Relaxed structures: BaSr3Mg2P4

In BaSr3Mg2P4, every P atom was replaced by As or Sb. Each began in the structure of BaSr3Mg2P4, and the atoms and the lattice relaxed within its symmetry.

BaSr3Mg2Sb4 (Cm), relaxed in PBEsol:
{"group": "Cm", "cell": {"a": 17.537, "b": 4.756, "c": 8.225, "beta": 90.46}, "sites": [["Ba", "2a", 0.4647, 0.5, 0.0006], ["Mg", "2a", 0.0952, 0.5, 0.8517], ["Mg", "2a", 0.4064, 0, 0.3512], ["Sb", "2a", 0.0655, 0.5, 0.2149], ["Sb", "2a", 0.1731, 0, 0.7693], ["Sb", "2a", 0.3252, 0.5, 0.2725], ["Sb", "2a", 0.4371, 0, 0.7006], ["Sr", "2a", 0.034, 0, 0.5026], ["Sr", "2a", 0.2035, 0, 0.1664], ["Sr", "2a", 0.2953, 0.5, 0.6619]]}

BaSr3Mg2As4 (Cm), held on the lattice of BaSr3Mg2P4, relaxed in r2SCAN:
{"group": "Cm", "cell": {"a": 16.3, "b": 4.352, "c": 7.87, "beta": 90.83}, "sites": [["As", "2a", 0.0568, 0.5, 0.3101], ["As", "2a", 0.1764, 0, 0.7177], ["As", "2a", 0.3245, 0.5, 0.2209], ["As", "2a", 0.4396, 0, 0.7941], ["Ba", "2a", 0.047, 0, 0.0025], ["Mg", "2a", 0.0944, 0.5, 0.6427], ["Mg", "2a", 0.4039, 0, 0.1447], ["Sr", "2a", 0.2037, 0, 0.3412], ["Sr", "2a", 0.2977, 0.5, 0.8353], ["Sr", "2a", 0.4561, 0.5, 0.499]]}

BaSr3Mg2As4 (Cm), held on the lattice of BaSr3Mg2P4, relaxed in PBEsol:
{"group": "Cm", "cell": {"a": 16.11, "b": 4.309, "c": 7.779, "beta": 90.78}, "sites": [["As", "2a", 0.0575, 0.5, 0.3082], ["As", "2a", 0.1779, 0, 0.7195], ["As", "2a", 0.323, 0.5, 0.2223], ["As", "2a", 0.4391, 0, 0.7929], ["Ba", "2a", 0.0469, 0, 0.0016], ["Mg", "2a", 0.0944, 0.5, 0.6437], ["Mg", "2a", 0.4039, 0, 0.1441], ["Sr", "2a", 0.2036, 0, 0.3416], ["Sr", "2a", 0.2977, 0.5, 0.8363], ["Sr", "2a", 0.4559, 0.5, 0.498]]}
